Relaxed point defects in Co6AlSi (P4/mmm)

Each is one defect in a periodic cell, named by the atoms that it adds and removes. Nearby atoms may have rearranged, and its site needn't be the most stable one. Unless it was free, the lattice is the bulk crystal's, which may come from another functional.

S in place of one Co atom (Al8Co47SSi8, net moment 70.6 μB), relaxed in r2SCAN:
64
Lattice="0 7.908 -5.6139 7.908 0 -5.6139 0 -7.908 -5.6139" pbc="T T T"
Co 5.944 -1.965 -14.048
Al 3.958 0.002 -14.033
Co 5.944 1.969 -14.047
Co 5.938 -3.935 -12.596
Co 3.975 -1.972 -12.596
Co 5.927 0.002 -12.581
Co 3.974 1.977 -12.596
Co 5.938 3.939 -12.597
Co 1.935 0.002 -12.546
Si 5.853 -5.846 -11.226
Co 3.959 -3.952 -11.226
Si 2.064 -2.057 -11.226
Si 5.937 -1.972 -11.226
S 0.004 0.002 -11.226
Co 3.942 0.002 -11.227
Si 5.937 1.976 -11.226
Si 2.063 2.061 -11.225
Co 3.959 3.957 -11.226
Si 5.852 5.85 -11.226
Co 5.938 -3.935 -9.857
Co 3.974 -1.972 -9.857
Co 1.935 0.002 -9.907
Co 5.927 0.002 -9.872
Co 3.974 1.977 -9.857
Co 5.938 3.94 -9.857
Co 1.972 -5.938 -8.406
Al 0.005 -3.952 -8.419
Al 3.957 -3.952 -8.42
Co 1.971 -1.966 -8.433
Co 5.945 -1.965 -8.403
Al 0.004 0.002 -8.356
Al 3.958 0.002 -8.42
Co 1.971 1.97 -8.432
Co 5.945 1.97 -8.404
Al 0.004 3.956 -8.42
Al 3.958 3.956 -8.42
Co 1.971 5.943 -8.405
Co 1.979 -3.936 -6.982
Co 0.004 -1.983 -6.967
Co 3.941 -1.972 -6.983
Co 1.989 0.002 -6.968
Co 0.004 1.987 -6.967
Co 3.941 1.977 -6.982
Co 1.979 3.94 -6.982
Co 0.004 -5.975 -6.931
Co 5.98 0.002 -6.933
Co 0.004 5.979 -6.932
Co 0.004 -3.968 -5.613
Si 1.977 -1.972 -5.612
Co 0.005 0.002 -5.612
Co 3.975 0.002 -5.613
Si 1.977 1.976 -5.612
Co 0.004 3.973 -5.613
Co 0.004 -5.974 -4.293
Co 0.003 -1.983 -4.258
Co 1.989 0.002 -4.257
Co 5.981 0.002 -4.294
Co 0.003 1.987 -4.257
Co 0.004 5.979 -4.294
Co 1.979 -3.935 -4.243
Co 3.941 -1.972 -4.243
Co 3.942 1.976 -4.243
Co 1.978 3.94 -4.243
Al 0.004 0.002 -2.869

S in place of one Al atom (Al7Co48SSi8, net moment 74.2 μB), relaxed in r2SCAN:
64
Lattice="0 7.908 -5.6139 7.908 0 -5.6139 0 -7.908 -5.6139" pbc="T T T"
Co 6.012 0.001 -15.415
Al 3.971 0.002 -14.033
Co 6.012 0.001 -12.651
Co 5.937 -3.965 -12.577
Co 3.945 -1.973 -12.577
Co 1.988 0.004 -12.579
Co 3.946 1.977 -12.576
Co 5.938 3.969 -12.576
Si 5.945 -5.939 -11.209
Co 3.958 -3.952 -11.225
Si 1.971 -1.964 -11.209
Si 5.946 -1.964 -11.246
Co 3.958 0.002 -11.226
Si 1.97 1.968 -11.207
Si 5.945 1.969 -11.244
Co 3.958 3.956 -11.226
Si 5.946 5.944 -11.207
Co 5.938 -3.939 -9.877
Co 3.97 -1.971 -9.877
Co 5.927 0.001 -9.874
Co 3.971 1.976 -9.877
Co 5.937 3.943 -9.876
Co 0.002 -1.897 -9.802
Co 1.902 0.003 -9.801
Co 0.004 1.901 -9.801
Co 1.98 -5.929 -8.419
Co 5.855 -5.848 -8.419
Al 3.959 -3.95 -8.419
Al 0.004 -3.939 -8.419
Co 2.062 -2.055 -8.419
Co 5.937 -1.973 -8.419
S 0.003 0.002 -8.419
Al 3.945 0.002 -8.419
Co 5.941 1.972 -8.419
Co 2.063 2.061 -8.419
Al 0.004 3.943 -8.419
Al 3.957 3.954 -8.419
Co 5.854 5.852 -8.419
Co 0.006 -5.921 -6.965
Co 1.978 -3.964 -6.962
Co 3.97 -1.971 -6.962
Co 0.002 -1.897 -7.037
Co 1.902 0.003 -7.038
Co 5.928 0.001 -6.965
Co 0.004 1.901 -7.038
Co 3.971 1.976 -6.962
Co 1.978 3.969 -6.962
Co 0.003 5.926 -6.965
Co 0.004 -3.952 -5.613
Si 1.971 -1.964 -5.63
Co 3.958 0.002 -5.613
Si 1.969 1.968 -5.632
Co 0.004 3.956 -5.613
Co 0.004 0.002 -5.534
Co 1.978 -3.939 -4.263
Co 0.003 -1.983 -4.26
Co 3.945 -1.973 -4.262
Co 1.989 0.004 -4.26
Co 0.006 1.987 -4.26
Co 3.946 1.977 -4.263
Co 1.978 3.944 -4.263
Co 1.975 -1.969 -2.805
Al 0.005 0.003 -2.807
Co 0.004 0.002 -0.076

S in place of one Si atom (Al8Co48SSi7, net moment 73.6 μB), relaxed in r2SCAN:
64
Lattice="0 7.908 -5.6139 7.908 0 -5.6139 0 -7.908 -5.6139" pbc="T T T"
Co 5.935 -1.975 -14.032
Co 5.935 1.979 -14.033
Co 5.93 -3.954 -12.592
Co 3.956 -1.98 -12.591
Co 1.981 0.049 -12.555
Co 5.94 0.004 -12.592
Co 3.912 1.98 -12.555
Co 7.895 1.979 -12.579
Co 5.939 3.954 -12.592
Si 5.957 -5.929 -11.226
Co 3.959 -3.951 -11.226
Co 7.863 -3.903 -11.226
Si 1.981 -1.953 -11.226
Si 5.935 -1.975 -11.226
Co 4.007 -0.046 -11.226
S 1.981 1.979 -11.226
Si 5.913 1.979 -11.226
Co 4.007 4.006 -11.226
Si 5.935 5.933 -11.226
Co 7.863 7.861 -11.226
Co 5.93 -3.954 -9.861
Co 3.956 -1.98 -9.861
Co 1.981 0.048 -9.897
Co 5.94 0.004 -9.861
Co 3.912 1.98 -9.897
Co 7.895 1.979 -9.874
Co 5.939 3.954 -9.86
Al 3.949 -7.896 -8.408
Al 0.013 -3.961 -8.408
Al 3.951 -3.959 -8.409
Co 1.981 -1.975 -8.419
Co 5.935 -1.975 -8.421
Al 0.011 0.009 -8.43
Al 3.949 0.011 -8.43
Co 5.935 1.979 -8.419
Al 0.013 3.947 -8.43
Al 3.951 3.95 -8.43
Co 1.981 5.933 -8.419
Co 1.981 1.979 -8.306
Co 0.006 -1.97 -6.978
Co 3.956 -1.971 -6.979
Co 1.981 -0.015 -6.965
Co 5.931 0.004 -6.979
Co 3.975 1.979 -6.965
Co 1.981 3.973 -6.965
Co 0.006 5.929 -6.979
Co 0.05 -5.929 -6.942
Co 1.981 -3.998 -6.941
Si 1.981 -1.996 -5.613
Co 0.003 0.001 -5.613
Co 3.96 0 -5.612
Si 1.981 1.979 -5.612
Co 0.002 3.958 -5.613
Co 0.05 -5.929 -4.283
Co 1.981 -3.998 -4.284
Co 1.981 -0.015 -4.26
Co 3.975 1.979 -4.26
Co 1.981 3.973 -4.26
Co 0.006 -1.97 -4.247
Co 3.955 -1.971 -4.246
Co 5.931 0.004 -4.246
Co 0.006 5.929 -4.246
Co 1.981 1.979 -2.918
Al 0.011 0.009 -2.795
